Relaxed structures from a DFT study of these cases:
- a 2-atom Ta cluster on monolayer WSe2
- a single Ta adatom on monolayer WSe2
- a 3-atom Ta cluster on monolayer WSe2
- a 4-atom Ta cluster on monolayer WSe2
- a 5-atom Ta cluster on monolayer WSe2
- a 6-atom Ta cluster on monolayer WSe2

They can include metastable forms and reference structures, such as a clean host or a free molecule. Learned potentials proposed many of the starting structures, and made any amorphous part.

A slab (Se32Ta3W16, net moment 1 μB), relaxed in PBEsol:
51
Lattice="13.0828 0 0 6.5414 11.33 0 0 0 21.6103" pbc="T T F"
Se 1.616 0.927 1.893
Se 4.906 0.944 1.87
Se 8.196 0.927 1.893
Se 3.276 3.802 1.893
Se 6.536 3.802 1.893
Se 9.787 9.433 1.893
Se 13.107 9.433 1.893
Se 11.447 1.016 2.033
Se 9.844 3.795 2.004
Se 13.051 3.795 2.004
Se 4.906 6.614 1.97
Se 8.239 6.574 2.033
Se 11.447 6.573 2.004
Se 14.656 6.573 2.033
Se 6.537 9.439 1.97
Se 16.358 9.44 1.97
W 0.033 0.008 3.632
W 3.276 0.003 3.559
W 6.535 0.003 3.559
W 9.779 0.008 3.632
W 1.694 2.799 3.56
W 4.906 2.826 3.559
W 8.118 2.799 3.56
W 3.28 5.632 3.632
W 6.532 5.632 3.632
W 8.2 8.522 3.632
W 14.694 8.522 3.632
W 11.447 8.565 3.56
W 11.447 2.921 3.725
W 9.888 5.621 3.725
W 13.007 5.621 3.725
W 4.906 8.497 3.65
Se 4.906 0.944 5.228
Se 1.691 0.933 5.275
Se 8.12 0.933 5.275
Se 11.448 0.925 5.336
Se 3.308 3.733 5.275
Se 6.504 3.733 5.275
Se 4.906 6.593 5.309
Se 8.16 6.618 5.336
Se 14.734 6.619 5.336
Se 6.555 9.45 5.309
Se 16.34 9.45 5.309
Se 9.831 9.496 5.275
Se 13.064 9.496 5.275
Se 9.602 3.655 5.444
Se 13.293 3.655 5.444
Se 11.447 6.851 5.444
Ta 11.447 3.267 7.082
Ta 10.188 5.448 7.082
Ta 12.706 5.448 7.082

A slab (Se32Ta3W16, net moment 1 μB), relaxed in rev-vdW-DF2:
51
Lattice="13.2181 0 0 6.609 11.4472 0 0 0 21.8338" pbc="T T F"
Se 1.635 0.939 1.925
Se 8.278 0.939 1.925
Se 4.957 0.954 1.905
Se 3.308 3.838 1.925
Se 6.605 3.839 1.925
Se 9.892 9.532 1.925
Se 13.24 9.532 1.925
Se 9.941 3.832 2.035
Se 13.191 3.832 2.035
Se 11.566 6.646 2.035
Se 4.957 6.682 1.995
Se 6.605 9.538 1.995
Se 16.526 9.537 1.995
Se 11.566 1.023 2.059
Se 8.321 6.643 2.059
Se 14.811 6.643 2.059
W 3.309 0.003 3.599
W 6.605 0.003 3.599
W 1.708 2.829 3.601
W 8.205 2.829 3.6
W 4.957 2.857 3.599
W 11.566 8.651 3.601
W 0.033 0.006 3.667
W 9.881 0.006 3.666
W 3.316 5.692 3.667
W 6.598 5.692 3.667
W 4.957 8.585 3.683
W 8.283 8.611 3.666
W 14.849 8.611 3.667
W 11.566 2.95 3.761
W 9.99 5.68 3.761
W 13.142 5.68 3.761
Se 1.704 0.942 5.321
Se 8.21 0.942 5.321
Se 4.957 0.954 5.275
Se 3.341 3.777 5.321
Se 6.573 3.776 5.321
Se 9.929 9.59 5.321
Se 13.202 9.59 5.321
Se 11.565 0.935 5.374
Se 4.957 6.664 5.353
Se 8.245 6.688 5.374
Se 14.887 6.687 5.374
Se 6.621 9.546 5.353
Se 16.511 9.547 5.353
Se 9.717 3.702 5.503
Se 13.415 3.702 5.504
Se 11.566 6.905 5.503
Ta 11.566 3.315 7.194
Ta 10.306 5.497 7.193
Ta 12.826 5.497 7.194

A slab (Se32Ta3W16, net moment 1 μB), relaxed in PBEsol:
51
Lattice="13.0828 0 0 6.5414 11.33 0 0 0 21.6103" pbc="T T F"
Se 8.151 0.957 1.914
Se 11.473 0.956 1.913
Se 3.271 3.778 1.943
Se 6.538 3.791 1.936
Se 9.812 3.791 1.933
Se 13.086 3.791 1.936
Se 1.632 0.92 1.958
Se 4.91 0.92 1.958
Se 4.905 6.614 1.958
Se 8.176 6.62 1.951
Se 11.448 6.62 1.95
Se 14.718 6.614 1.959
Se 6.522 9.421 1.984
Se 9.812 9.417 1.979
Se 13.103 9.421 1.985
Se 16.353 9.433 2.027
W 6.569 0.002 3.632
W 13.056 0.001 3.632
W 9.812 0.101 3.596
W 4.914 2.826 3.609
W 8.174 2.837 3.601
W 11.45 2.836 3.6
W 14.71 2.826 3.609
W 6.553 5.671 3.621
W 9.812 5.669 3.623
W 13.071 5.671 3.621
W 16.353 5.675 3.617
W 8.167 8.478 3.65
W 11.457 8.477 3.649
W 9.812 11.314 3.635
W 4.926 8.454 3.669
W 14.698 8.452 3.671
Se 1.631 0.947 5.292
Se 4.911 0.947 5.292
Se 8.175 0.982 5.307
Se 11.449 0.983 5.307
Se 3.271 3.749 5.272
Se 6.548 3.77 5.283
Se 9.812 3.775 5.279
Se 13.076 3.769 5.282
Se 8.18 6.591 5.317
Se 11.444 6.591 5.317
Se 9.812 9.431 5.315
Se 16.355 9.64 5.324
Se 4.894 6.515 5.375
Se 14.73 6.511 5.376
Se 6.549 9.465 5.359
Se 13.075 9.466 5.36
Ta 15.043 8.484 7.045
Ta 17.66 8.484 7.054
Ta 16.346 8.775 9.142

A slab (Se32Ta3W16, net moment 1 μB), relaxed in rev-vdW-DF2:
51
Lattice="13.2181 0 0 6.609 11.4472 0 0 0 21.8338" pbc="T T F"
Se 11.588 0.965 1.95
Se 1.649 0.933 1.99
Se 4.961 0.934 1.99
Se 8.24 0.966 1.95
Se 3.305 3.816 1.977
Se 6.608 3.826 1.971
Se 9.913 3.824 1.968
Se 13.22 3.827 1.97
Se 4.958 6.677 1.982
Se 8.261 6.687 1.98
Se 11.566 6.686 1.979
Se 14.869 6.678 1.982
Se 6.597 9.524 2.006
Se 9.914 9.519 2.005
Se 13.231 9.524 2.008
Se 16.522 9.534 2.047
W 9.913 0.093 3.642
W 8.258 2.864 3.646
W 11.568 2.864 3.645
W 6.635 0.002 3.672
W 13.193 0.001 3.672
W 4.964 2.857 3.653
W 14.863 2.857 3.652
W 6.619 5.728 3.659
W 9.914 5.725 3.659
W 13.207 5.728 3.659
W 16.522 5.737 3.653
W 4.981 8.544 3.692
W 14.847 8.542 3.694
W 8.255 8.568 3.683
W 11.572 8.567 3.683
W 9.914 11.432 3.675
Se 1.648 0.957 5.341
Se 4.961 0.956 5.342
Se 3.304 3.796 5.323
Se 6.614 3.812 5.334
Se 9.914 3.816 5.33
Se 13.213 3.811 5.333
Se 8.26 0.987 5.358
Se 11.568 0.988 5.357
Se 4.946 6.601 5.409
Se 14.881 6.597 5.411
Se 8.265 6.66 5.36
Se 11.561 6.66 5.36
Se 9.914 9.528 5.361
Se 6.616 9.558 5.398
Se 13.21 9.559 5.399
Se 16.524 9.708 5.368
Ta 15.209 8.587 7.158
Ta 17.83 8.586 7.169
Ta 16.514 9.024 9.236

A slab (Se32Ta4W16, net moment 2 μB), relaxed in r2SCAN+rVV10:
52
Lattice="13.1976 0 0 6.5988 11.4295 0 0 0 21.8" pbc="T T F"
Se 8.262 0.946 1.944
Se 1.657 0.943 1.994
Se 11.558 0.952 1.977
Se 9.903 3.821 1.955
Se 13.202 3.807 1.987
Se 4.96 6.667 1.996
Se 8.243 6.667 1.996
Se 11.543 6.67 2
Se 14.856 6.667 1.99
Se 6.601 9.522 1.998
Se 9.896 9.529 1.996
Se 13.191 9.517 1.956
Se 16.503 9.516 1.978
Se 4.93 0.996 2.061
Se 3.319 3.798 2.054
Se 6.551 3.807 2.062
W 8.273 2.839 3.605
W 11.534 2.858 3.639
W 14.839 8.584 3.639
W 13.226 11.417 3.607
W 16.506 11.423 3.635
W 0.002 0.002 3.658
W 14.822 2.826 3.662
W 6.604 5.745 3.683
W 9.883 5.704 3.653
W 13.201 5.713 3.652
W 16.512 5.749 3.665
W 4.947 8.568 3.659
W 8.251 8.569 3.663
W 11.55 8.589 3.654
W 9.874 11.409 3.683
W 4.939 2.861 3.762
Se 1.636 0.941 5.346
Se 8.25 0.955 5.281
Se 11.539 0.954 5.312
Se 9.886 3.783 5.31
Se 13.169 3.807 5.312
Se 3.191 3.868 5.343
Se 4.952 6.683 5.348
Se 8.265 6.68 5.342
Se 11.546 6.668 5.307
Se 14.837 6.694 5.316
Se 6.594 9.528 5.321
Se 9.896 9.504 5.34
Se 13.216 9.549 5.31
Se 16.491 9.531 5.315
Se 4.977 0.811 5.468
Se 6.739 3.856 5.47
Ta 4.921 2.874 7.008
Ta 8.325 0.919 7.846
Ta 5.886 0.75 7.928
Ta 7.242 3.108 7.931

A slab (Se32Ta4W16), relaxed in r2SCAN+rVV10:
52
Lattice="13.1976 0 0 6.5988 11.4295 0 0 0 21.8" pbc="T T F"
Se 1.628 0.925 1.919
Se 8.272 0.928 1.922
Se 4.95 0.953 1.898
Se 3.305 3.838 1.926
Se 6.589 3.842 1.921
Se 9.864 9.52 1.921
Se 13.225 9.515 1.926
Se 4.95 6.673 2.016
Se 6.594 9.521 2.01
Se 16.503 9.522 2.016
Se 11.552 1.037 2.093
Se 9.924 3.827 2.063
Se 13.172 3.825 2.065
Se 8.325 6.628 2.095
Se 11.547 6.637 2.062
Se 14.778 6.627 2.085
W 3.304 0.003 3.578
W 6.595 0.004 3.577
W 1.727 2.798 3.578
W 8.163 2.808 3.576
W 4.95 2.852 3.577
W 11.536 8.664 3.579
W 0.043 0.001 3.666
W 9.861 0.009 3.666
W 3.307 5.681 3.666
W 6.587 5.677 3.667
W 4.951 8.573 3.686
W 8.271 8.609 3.667
W 14.822 8.595 3.666
W 11.546 2.949 3.785
W 9.98 5.668 3.787
W 13.123 5.676 3.78
Se 4.951 0.954 5.234
Se 1.717 0.931 5.296
Se 8.185 0.938 5.289
Se 3.34 3.759 5.284
Se 6.554 3.761 5.289
Se 4.95 6.651 5.332
Se 6.612 9.533 5.342
Se 16.484 9.533 5.332
Se 9.914 9.594 5.295
Se 13.174 9.585 5.284
Se 11.553 0.927 5.387
Se 9.667 3.675 5.44
Se 13.433 3.676 5.441
Se 8.228 6.684 5.388
Se 14.868 6.679 5.384
Se 11.55 6.939 5.446
Ta 11.549 3.262 7.086
Ta 10.251 5.51 7.087
Ta 12.843 5.509 7.094
Ta 11.553 4.756 9.251

A slab (Se32Ta4W16), relaxed in r2SCAN+rVV10:
52
Lattice="13.1976 0 0 6.5988 11.4295 0 0 0 21.8" pbc="T T F"
Se 4.946 0.944 1.984
Se 8.252 0.95 1.994
Se 1.636 0.956 1.985
Se 11.546 0.952 2.003
Se 3.292 3.814 1.998
Se 6.605 3.817 1.982
Se 9.91 3.813 1.994
Se 13.198 3.808 2.014
Se 4.94 6.677 1.986
Se 8.255 6.67 1.999
Se 11.552 6.665 2.013
Se 14.848 6.668 2.014
Se 6.599 9.525 2.002
Se 9.899 9.518 1.999
Se 13.2 9.512 1.995
Se 16.496 9.526 2.003
W 3.272 0.005 3.647
W 4.955 2.856 3.64
W 8.255 2.862 3.647
W 6.582 5.733 3.647
W 13.198 11.42 3.648
W 0.001 0.002 3.665
W 1.648 2.838 3.668
W 11.543 2.853 3.674
W 3.314 5.726 3.668
W 9.897 5.707 3.671
W 13.203 5.712 3.68
W 4.948 8.57 3.665
W 8.25 8.571 3.666
W 11.554 8.577 3.671
W 14.849 8.578 3.675
W 16.503 11.426 3.664
Se 1.648 0.944 5.344
Se 11.549 0.946 5.338
Se 4.947 0.958 5.315
Se 8.226 0.965 5.338
Se 3.329 3.793 5.334
Se 6.593 3.809 5.315
Se 9.889 3.804 5.339
Se 13.201 3.803 5.34
Se 4.956 6.672 5.344
Se 8.24 6.664 5.328
Se 11.546 6.668 5.337
Se 14.855 6.668 5.341
Se 6.599 9.525 5.33
Se 9.897 9.534 5.328
Se 13.198 9.535 5.34
Se 16.503 9.527 5.339
Ta 4.989 1.278 7.935
Ta 7.413 1.429 7.928
Ta 3.937 3.465 7.947
Ta 6.359 3.614 7.939

A slab (Se32Ta4W16), relaxed in r2SCAN+rVV10:
52
Lattice="13.1976 0 0 6.5988 11.4295 0 0 0 21.8" pbc="T T F"
Se 8.25 0.944 1.995
Se 1.646 0.967 2.021
Se 4.95 0.957 1.99
Se 11.56 0.96 2.026
Se 3.294 3.804 2.007
Se 6.594 3.803 1.997
Se 9.904 3.76 1.969
Se 13.199 3.819 2.039
Se 11.564 6.641 2.002
Se 14.845 6.649 2
Se 4.937 6.665 2
Se 8.218 6.675 1.956
Se 6.601 9.531 2.012
Se 13.227 9.539 1.974
Se 16.518 9.532 1.994
Se 9.878 9.552 1.96
W 9.837 5.669 3.594
W 11.534 8.615 3.596
W 14.864 8.56 3.642
W 0.011 0 3.687
W 3.317 0.008 3.665
W 6.592 0.011 3.66
W 9.895 0.002 3.671
W 4.95 2.85 3.668
W 8.251 2.845 3.657
W 1.66 2.866 3.689
W 11.539 2.87 3.693
W 3.296 5.704 3.669
W 6.596 5.716 3.653
W 13.227 5.716 3.704
W 4.952 8.567 3.671
W 8.269 8.561 3.652
Se 1.666 0.948 5.347
Se 4.959 0.947 5.348
Se 11.544 0.948 5.346
Se 8.241 0.95 5.336
Se 6.602 3.809 5.321
Se 9.876 3.819 5.331
Se 4.957 6.66 5.332
Se 8.258 6.658 5.324
Se 11.409 6.726 5.255
Se 6.62 9.508 5.334
Se 9.945 9.521 5.339
Se 13.185 9.494 5.334
Se 16.5 9.527 5.329
Se 3.315 3.811 5.353
Se 13.199 3.806 5.393
Se 14.874 6.714 5.372
Ta 13.06 6.046 7.223
Ta 10.742 6.848 7.682
Ta 12.924 8.507 7.754
Ta 10.607 9.246 7.921

A slab (Se32Ta4W16), relaxed in r2SCAN+rVV10:
52
Lattice="13.1976 0 0 6.5988 11.4295 0 0 0 21.8" pbc="T T F"
Se 11.544 0.949 1.993
Se 1.648 0.953 2.016
Se 4.98 0.967 1.958
Se 8.258 0.954 1.987
Se 3.292 3.813 2.019
Se 6.583 3.817 2.013
Se 9.883 3.819 1.983
Se 13.199 3.815 1.992
Se 4.94 6.672 2.02
Se 8.234 6.678 2.013
Se 11.551 6.658 1.987
Se 14.855 6.663 2.003
Se 6.593 9.529 2.019
Se 9.902 9.49 1.958
Se 13.21 9.518 1.988
Se 16.505 9.52 2.002
W 6.604 0.003 3.646
W 11.54 2.862 3.638
W 11.548 8.566 3.646
W 9.966 11.39 3.6
W 13.174 0.004 3.671
W 4.935 2.83 3.67
W 8.246 2.856 3.658
W 14.832 2.876 3.671
W 6.586 5.722 3.68
W 9.898 5.718 3.658
W 13.197 5.718 3.662
W 16.488 5.718 3.683
W 8.265 8.598 3.67
W 14.851 8.57 3.665
W 18.139 8.578 3.683
W 16.493 11.427 3.662
Se 1.756 0.891 5.319
Se 4.956 0.926 5.325
Se 8.241 0.953 5.324
Se 6.593 3.799 5.328
Se 9.888 3.815 5.316
Se 8.255 6.678 5.328
Se 11.544 6.673 5.324
Se 14.835 6.671 5.342
Se 9.925 9.532 5.325
Se 13.196 9.526 5.313
Se 16.487 9.533 5.342
Se 11.516 0.998 5.351
Se 3.296 3.806 5.375
Se 13.142 3.814 5.352
Se 4.942 6.671 5.35
Se 6.6 9.529 5.375
Ta 13.346 0.328 7.246
Ta 14.638 2.563 7.248
Ta 1.835 0.843 9.092
Ta 12.88 2.087 9.098

A slab (Se32Ta4W16), relaxed in PBEsol:
52
Lattice="13.0828 0 0 6.5414 11.33 0 0 0 21.6103" pbc="T T F"
Se 1.622 0.949 1.943
Se 4.906 0.94 1.947
Se 6.545 3.779 1.946
Se 4.895 6.618 1.944
Se 8.177 0.943 1.956
Se 11.447 0.945 1.961
Se 3.267 3.779 1.96
Se 9.821 3.778 1.956
Se 13.081 3.775 1.972
Se 8.184 6.609 1.957
Se 11.45 6.608 1.973
Se 14.719 6.611 1.972
Se 6.541 9.442 1.959
Se 9.816 9.435 1.957
Se 13.086 9.433 1.957
Se 16.352 9.441 1.961
W 0.002 0.002 3.632
W 3.246 0.007 3.612
W 1.633 2.814 3.634
W 4.913 2.829 3.617
W 8.181 2.836 3.62
W 11.443 2.827 3.642
W 3.285 5.676 3.635
W 6.523 5.682 3.612
W 9.81 5.657 3.639
W 13.087 5.662 3.646
W 4.905 8.495 3.632
W 8.178 8.497 3.63
W 11.454 8.504 3.639
W 14.72 8.505 3.643
W 13.082 11.324 3.622
W 16.361 11.326 3.627
Se 1.636 0.936 5.32
Se 4.902 0.947 5.299
Se 11.449 0.935 5.312
Se 8.162 0.954 5.319
Se 3.295 3.763 5.309
Se 6.538 3.779 5.299
Se 9.802 3.769 5.318
Se 13.085 3.77 5.315
Se 4.914 6.612 5.321
Se 8.166 6.607 5.301
Se 11.446 6.61 5.312
Se 14.725 6.61 5.315
Se 6.543 9.441 5.302
Se 16.362 9.445 5.312
Se 9.809 9.452 5.301
Se 13.084 9.454 5.319
Ta 4.916 1.281 7.919
Ta 7.334 1.423 7.862
Ta 3.855 3.459 7.903
Ta 6.274 3.599 7.922

A slab (Se32Ta4W16), relaxed in rev-vdW-DF2:
52
Lattice="13.2181 0 0 6.609 11.4472 0 0 0 21.8338" pbc="T T F"
Se 4.954 0.947 1.977
Se 1.641 0.957 1.973
Se 8.264 0.952 1.983
Se 11.564 0.954 1.989
Se 3.299 3.819 1.989
Se 6.614 3.822 1.975
Se 9.922 3.818 1.985
Se 13.218 3.814 2.001
Se 4.949 6.685 1.973
Se 8.266 6.678 1.988
Se 11.569 6.676 2.003
Se 14.871 6.678 2.001
Se 6.61 9.539 1.988
Se 9.916 9.535 1.988
Se 13.221 9.531 1.984
Se 16.522 9.541 1.989
W 0.001 0.001 3.668
W 3.278 0.007 3.654
W 1.65 2.842 3.672
W 4.963 2.86 3.652
W 8.266 2.865 3.657
W 11.561 2.856 3.678
W 3.32 5.735 3.672
W 6.591 5.742 3.654
W 9.911 5.715 3.676
W 13.223 5.721 3.683
W 4.957 8.584 3.668
W 8.263 8.585 3.67
W 11.572 8.592 3.676
W 14.873 8.593 3.678
W 13.218 11.441 3.657
W 16.531 11.442 3.666
Se 4.956 0.959 5.344
Se 6.604 3.814 5.344
Se 8.253 6.676 5.35
Se 6.609 9.539 5.349
Se 9.911 9.547 5.35
Se 1.648 0.945 5.367
Se 11.569 0.946 5.358
Se 8.243 0.965 5.364
Se 3.33 3.801 5.356
Se 9.905 3.809 5.363
Se 13.219 3.809 5.361
Se 4.963 6.685 5.366
Se 11.564 6.678 5.358
Se 14.877 6.68 5.361
Se 16.531 9.54 5.358
Se 13.22 9.55 5.363
Ta 4.991 1.287 7.999
Ta 7.424 1.431 7.968
Ta 3.924 3.478 7.993
Ta 6.357 3.62 8.003

A slab (Se32Ta4W16), relaxed in PBEsol:
52
Lattice="13.0828 0 0 6.5414 11.33 0 0 0 21.6103" pbc="T T F"
Se 8.189 0.944 1.946
Se 4.94 0.96 1.913
Se 9.796 3.786 1.94
Se 11.454 6.598 1.946
Se 9.816 9.404 1.913
Se 13.096 9.434 1.947
Se 1.631 0.947 1.983
Se 11.445 0.939 1.954
Se 3.26 3.779 1.98
Se 6.523 3.784 1.972
Se 13.086 3.781 1.954
Se 4.895 6.616 1.981
Se 8.161 6.621 1.972
Se 14.726 6.603 1.964
Se 6.534 9.45 1.98
Se 16.363 9.438 1.964
W 6.547 0.003 3.612
W 9.811 -0.001 3.632
W 13.056 0.004 3.647
W 4.89 2.804 3.636
W 8.174 2.831 3.623
W 11.438 2.838 3.605
W 14.702 2.853 3.647
W 6.528 5.673 3.647
W 9.812 5.668 3.623
W 13.083 5.666 3.632
W 8.194 8.525 3.636
W 11.448 8.492 3.612
W 14.722 8.495 3.633
W 9.885 11.288 3.564
W 16.344 5.667 3.653
W 17.982 8.505 3.653
Se 1.752 0.877 5.284
Se 4.912 0.916 5.302
Se 8.168 0.945 5.298
Se 11.414 0.997 5.336
Se 6.536 3.764 5.3
Se 9.799 3.784 5.29
Se 13.02 3.779 5.335
Se 4.9 6.613 5.326
Se 8.184 6.62 5.3
Se 11.442 6.616 5.298
Se 14.705 6.614 5.32
Se 13.08 9.443 5.288
Se 9.839 9.45 5.301
Se 16.343 9.451 5.32
Se 3.27 3.773 5.354
Se 6.544 9.445 5.354
Ta 13.235 0.311 7.207
Ta 14.525 2.545 7.208
Ta 12.749 2.081 9.04
Ta 1.819 0.838 9.066

A slab (Se32Ta4W16), relaxed in rev-vdW-DF2:
52
Lattice="13.2181 0 0 6.609 11.4472 0 0 0 21.8338" pbc="T T F"
Se 4.988 0.967 1.947
Se 9.918 9.506 1.947
Se 11.562 0.95 1.982
Se 1.651 0.955 2.008
Se 8.271 0.955 1.978
Se 3.297 3.818 2.007
Se 6.594 3.823 2.002
Se 9.898 3.825 1.972
Se 13.22 3.821 1.982
Se 4.948 6.683 2.008
Se 8.248 6.688 2.002
Se 11.57 6.669 1.977
Se 14.878 6.673 1.992
Se 6.603 9.545 2.007
Se 13.23 9.533 1.979
Se 16.53 9.535 1.992
W 11.557 2.867 3.643
W 9.981 11.408 3.607
W 6.614 0.003 3.654
W 13.194 0.004 3.679
W 4.942 2.834 3.674
W 8.259 2.86 3.664
W 14.855 2.881 3.679
W 6.597 5.731 3.685
W 9.914 5.726 3.664
W 13.218 5.727 3.669
W 16.514 5.727 3.688
W 8.278 8.612 3.674
W 11.566 8.579 3.654
W 14.874 8.583 3.671
W 18.167 8.591 3.688
W 16.52 11.446 3.669
Se 1.753 0.896 5.338
Se 4.963 0.928 5.349
Se 8.254 0.954 5.347
Se 6.603 3.804 5.349
Se 9.904 3.821 5.339
Se 8.268 6.689 5.349
Se 11.562 6.683 5.347
Se 9.939 9.547 5.349
Se 13.217 9.54 5.337
Se 11.537 1 5.375
Se 3.302 3.812 5.392
Se 13.163 3.818 5.375
Se 4.95 6.681 5.371
Se 14.859 6.681 5.365
Se 6.611 9.543 5.392
Se 16.513 9.548 5.365
Ta 13.37 0.329 7.321
Ta 14.662 2.566 7.321
Ta 1.848 0.84 9.172
Ta 12.893 2.096 9.167

A slab (Se32Ta5W16, net moment 1 μB), relaxed in r2SCAN+rVV10:
53
Lattice="13.1976 0 0 6.5988 11.4295 0 0 0 21.8" pbc="T T F"
Se 1.635 0.916 1.925
Se 11.509 6.672 1.924
Se 11.567 0.931 1.974
Se 4.96 0.952 1.974
Se 8.26 0.959 1.997
Se 3.296 3.811 2.027
Se 6.601 3.805 1.998
Se 9.889 3.837 1.974
Se 4.936 6.66 2.014
Se 8.242 6.663 2.015
Se 14.846 6.663 2.027
Se 6.592 9.521 2.015
Se 9.907 9.53 2.003
Se 13.202 9.534 1.974
Se 16.494 9.529 1.999
Se 13.251 3.84 2.065
W 3.281 0.041 3.638
W 11.497 2.828 3.604
W 11.574 8.536 3.638
W 0.027 0.016 3.67
W 6.598 -0.001 3.654
W 9.908 0.008 3.661
W 1.724 2.701 3.663
W 4.959 2.831 3.656
W 8.261 2.862 3.661
W 3.3 5.715 3.698
W 6.584 5.7 3.674
W 9.925 5.73 3.67
W 13.099 5.857 3.663
W 8.251 8.573 3.665
W 14.83 8.593 3.656
W 18.126 8.567 3.675
Se 13.211 3.817 5.205
Se 4.957 0.939 5.325
Se 8.25 0.953 5.319
Se 11.563 0.962 5.349
Se 6.604 3.791 5.331
Se 9.914 3.818 5.349
Se 8.238 6.668 5.322
Se 6.594 9.515 5.322
Se 9.926 9.541 5.291
Se 13.19 9.538 5.325
Se 16.483 9.538 5.331
Se 1.677 0.814 5.447
Se 3.331 3.803 5.369
Se 4.955 6.67 5.353
Se 14.857 6.697 5.369
Se 11.441 6.76 5.447
Ta 14.635 2.882 7.104
Ta 13.113 5.519 7.104
Ta 11.961 3.095 7.272
Ta 15.384 5.072 8.2
Ta 13.408 3.932 9.219

A slab (Se32Ta5W16, net moment 3 μB), relaxed in r2SCAN+rVV10:
53
Lattice="13.1976 0 0 6.5988 11.4295 0 0 0 21.8" pbc="T T F"
Se 14.828 6.656 1.932
Se 11.548 0.949 2.006
Se 1.659 0.951 2.027
Se 4.954 0.955 2.033
Se 8.238 0.959 2.002
Se 3.308 3.788 2.01
Se 6.599 3.797 2.002
Se 9.891 3.805 2.004
Se 13.194 3.785 1.977
Se 4.967 6.669 1.978
Se 8.246 6.669 2.006
Se 11.524 6.677 1.977
Se 6.626 9.54 1.99
Se 9.902 9.533 2.027
Se 13.183 9.543 2.009
Se 16.507 9.539 1.978
W 13.173 5.701 3.617
W 16.478 5.73 3.613
W 14.851 8.548 3.613
W 4.974 8.586 3.637
W 3.307 0.005 3.7
W 6.616 0.015 3.688
W 9.879 0.015 3.659
W 4.971 2.865 3.688
W 8.244 2.855 3.677
W 11.548 2.859 3.663
W 14.831 2.868 3.675
W 6.602 5.69 3.659
W 9.899 5.714 3.663
W 8.245 8.574 3.678
W 11.549 8.553 3.675
W 6.599 11.425 3.678
Se 14.829 6.657 5.249
Se 1.643 0.963 5.349
Se 11.537 0.954 5.333
Se 9.901 3.811 5.333
Se 13.188 3.829 5.335
Se 11.56 6.649 5.335
Se 4.925 6.679 5.307
Se 8.245 6.657 5.332
Se 6.595 9.522 5.343
Se 9.904 9.513 5.349
Se 16.495 9.498 5.307
Se 4.96 0.959 5.364
Se 8.259 0.958 5.359
Se 6.609 3.816 5.359
Se 3.286 3.868 5.357
Se 13.241 9.483 5.357
Ta 14.779 6.628 7.825
Ta 3.142 4.659 7.929
Ta 4.291 6.767 7.879
Ta 16.254 8.905 7.879
Ta 13.854 8.964 7.929

A slab (Se32Ta5W16, net moment 1 μB), relaxed in r2SCAN+rVV10:
53
Lattice="13.1976 0 0 6.5988 11.4295 0 0 0 21.8" pbc="T T F"
Se 13.192 3.83 1.943
Se 4.953 0.94 1.983
Se 8.253 0.946 2.002
Se 11.576 0.924 2.024
Se 1.655 0.952 1.967
Se 3.306 3.816 1.976
Se 6.603 3.809 1.985
Se 9.894 3.81 1.965
Se 4.946 6.682 1.996
Se 11.555 6.69 1.986
Se 14.85 6.675 1.982
Se 6.596 9.476 1.974
Se 13.189 9.528 2
Se 16.493 9.519 1.99
Se 8.257 6.704 2.056
Se 9.855 9.496 2.073
W 4.95 2.848 3.645
W 11.566 2.903 3.625
W 14.818 2.889 3.617
W 9.954 5.696 3.648
W 13.2 5.718 3.642
W 6.678 11.341 3.64
W 3.296 0.015 3.654
W 8.258 2.861 3.656
W 6.57 5.702 3.657
W 16.491 5.719 3.652
W 8.169 8.619 3.732
W 11.57 8.566 3.684
W 14.843 8.569 3.66
W 18.134 8.592 3.67
W 13.196 11.426 3.667
W 16.483 11.392 3.66
Se 1.649 0.974 5.282
Se 4.944 0.963 5.322
Se 8.257 0.954 5.325
Se 11.608 0.967 5.284
Se 3.285 3.802 5.303
Se 6.588 3.794 5.318
Se 9.922 3.792 5.325
Se 13.2 3.82 5.315
Se 8.263 6.563 5.311
Se 4.936 6.669 5.329
Se 11.569 6.66 5.337
Se 14.844 6.66 5.319
Se 13.212 9.527 5.343
Se 16.469 9.519 5.348
Se 6.437 9.592 5.529
Se 9.978 9.587 5.504
Ta 8.171 8.523 6.948
Ta 12.256 1.051 7.807
Ta 1.441 1.171 7.84
Ta 9.342 10.464 8.025
Ta 6.759 10.256 8.294

A slab (Se32Ta5W16, net moment 1 μB), relaxed in r2SCAN+rVV10:
53
Lattice="13.1976 0 0 6.5988 11.4295 0 0 0 21.8" pbc="T T F"
Se 9.86 3.821 1.942
Se 13.236 3.821 1.942
Se 1.644 0.943 2.02
Se 8.254 0.943 2.019
Se 11.548 0.932 2.038
Se 4.949 0.953 1.998
Se 3.297 3.802 2.017
Se 6.601 3.802 2.017
Se 4.949 6.673 2.005
Se 8.24 6.669 1.983
Se 11.548 6.663 1.975
Se 14.856 6.669 1.983
Se 6.592 9.536 2.022
Se 9.901 9.522 1.971
Se 13.195 9.522 1.971
Se 16.503 9.536 2.021
W 11.548 2.941 3.577
W 9.895 5.706 3.637
W 13.2 5.706 3.637
W 8.276 8.572 3.646
W 11.548 8.573 3.643
W 14.819 8.572 3.646
W 4.949 2.847 3.676
W 8.274 2.856 3.672
W 14.821 2.856 3.672
W 6.603 5.722 3.667
W 16.493 5.722 3.667
W 4.949 8.572 3.68
W 6.625 11.424 3.699
W 9.909 11.403 3.655
W 13.186 11.403 3.655
W 16.47 11.424 3.698
Se 4.949 0.935 5.329
Se 11.547 1.098 5.35
Se 3.289 3.813 5.328
Se 6.609 3.813 5.328
Se 9.93 3.816 5.326
Se 13.166 3.816 5.326
Se 4.949 6.655 5.343
Se 8.268 6.665 5.318
Se 11.548 6.663 5.298
Se 14.827 6.665 5.318
Se 9.911 9.508 5.328
Se 13.184 9.508 5.328
Se 1.72 0.959 5.394
Se 8.178 0.959 5.393
Se 6.617 9.473 5.373
Se 16.478 9.473 5.373
Ta 10.052 0.041 7.17
Ta 13.044 0.043 7.17
Ta 11.547 2.059 7.76
Ta 18.148 9.56 7.992
Ta 11.547 0.144 9.421
